Relaxed structures: F-43m BN(110) on R-3 MgPdF6(01-12)

6 cells of BN(110) on 2 of MgPdF6(01-12), with [1-10] along [2-1-10]; the film is strained by −2.0% and −4.8% in the plane and +0.4% along its normal. The learned potential PET-MAD placed the film on the substrate, for up to three pairs of terminations. DFT then relaxed up to 6 Å on each side of the interface, with the rest of the substrate held and the rest of the film rigid, and the same atoms of each slab alone.

The strained slab of F-43m BN(110) alone (66 B and 66 N atoms), relaxed in r2SCAN+rVV10:
132
Lattice="4.859 0 0 0 10.6173 0 0 0 25.92" pbc="T T F"
N 0.027 0.295 6.522
N 2.457 0.294 6.522
N 0.027 3.834 6.522
N 2.457 3.834 6.522
N 0.027 7.373 6.522
N 2.457 7.373 6.522
B 1.242 3.147 6.751
B 3.671 3.147 6.751
B 1.242 6.686 6.751
B 3.671 6.686 6.751
B 1.242 10.225 6.751
B 3.671 10.225 6.751
B 0.027 1.21 7.782
B 2.457 1.21 7.782
N 1.242 2.084 7.812
N 3.671 2.084 7.812
B 0.027 4.749 7.782
B 2.456 4.749 7.782
N 1.242 5.623 7.812
N 3.671 5.623 7.812
B 0.027 8.288 7.782
B 2.456 8.288 7.782
N 1.242 9.162 7.812
N 3.671 9.162 7.812
N 0.027 0.327 9.115
N 2.456 0.327 9.115
B 1.242 2.976 9.129
B 3.671 2.975 9.129
N 0.027 3.866 9.115
N 2.457 3.866 9.115
B 1.242 6.515 9.129
B 3.671 6.515 9.129
N 0.027 7.405 9.115
N 2.456 7.405 9.115
B 1.241 10.054 9.129
B 3.671 10.054 9.129
B 0.027 1.198 10.398
B 2.457 1.198 10.398
N 1.241 2.093 10.398
N 3.671 2.093 10.398
B 0.027 4.737 10.398
B 2.457 4.737 10.398
N 1.241 5.632 10.398
N 3.671 5.632 10.398
B 0.027 8.277 10.398
B 2.457 8.277 10.398
N 1.241 9.171 10.398
N 3.671 9.171 10.398
N 0.026 0.323 11.679
N 2.456 0.323 11.679
B 1.242 2.968 11.679
B 3.671 2.968 11.679
N 0.026 3.862 11.679
N 2.456 3.862 11.679
B 1.242 6.507 11.679
B 3.671 6.507 11.679
N 0.026 7.401 11.679
N 2.456 7.401 11.679
B 1.242 10.046 11.679
B 3.671 10.046 11.679
B 0.027 1.198 12.96
B 2.457 1.198 12.96
N 1.241 2.093 12.96
N 3.671 2.093 12.96
B 0.027 4.737 12.96
B 2.457 4.737 12.96
N 1.241 5.632 12.96
N 3.671 5.632 12.96
B 0.027 8.277 12.96
B 2.457 8.277 12.96
N 1.241 9.171 12.96
N 3.671 9.171 12.96
N 0.026 0.323 14.241
N 2.456 0.323 14.241
B 1.242 2.968 14.241
B 3.671 2.968 14.241
N 0.026 3.862 14.241
N 2.456 3.862 14.241
B 1.242 6.507 14.241
B 3.671 6.507 14.241
N 0.026 7.401 14.241
N 2.456 7.401 14.241
B 1.242 10.046 14.241
B 3.671 10.046 14.241
B 0.027 1.198 15.522
B 2.457 1.198 15.522
N 1.241 2.093 15.523
N 3.671 2.093 15.523
B 0.027 4.737 15.522
B 2.457 4.737 15.522
N 1.241 5.632 15.523
N 3.671 5.632 15.523
B 0.027 8.277 15.522
B 2.457 8.277 15.522
N 1.241 9.171 15.523
N 3.671 9.171 15.523
N 0.026 0.325 16.801
N 2.456 0.325 16.801
B 1.242 2.97 16.782
B 3.671 2.97 16.782
N 0.026 3.864 16.801
N 2.456 3.864 16.801
B 1.242 6.51 16.782
B 3.671 6.51 16.782
N 0.026 7.403 16.801
N 2.456 7.403 16.801
B 1.242 10.049 16.782
B 3.671 10.049 16.782
B 0.026 1.202 18.122
B 2.456 1.202 18.122
N 1.24 2.08 18.101
N 3.67 2.08 18.101
B 0.026 4.741 18.122
B 2.456 4.741 18.122
N 1.24 5.619 18.101
N 3.67 5.619 18.101
B 0.026 8.28 18.122
B 2.456 8.28 18.122
N 1.24 9.158 18.101
N 3.67 9.158 18.101
B 1.241 3.157 19.153
B 3.671 3.157 19.153
B 1.241 6.696 19.153
B 3.671 6.696 19.153
B 1.241 10.235 19.153
B 3.671 10.235 19.153
N 0.026 0.297 19.394
N 2.456 0.297 19.394
N 0.026 3.836 19.394
N 2.456 3.836 19.394
N 0.026 7.375 19.394
N 2.456 7.375 19.394
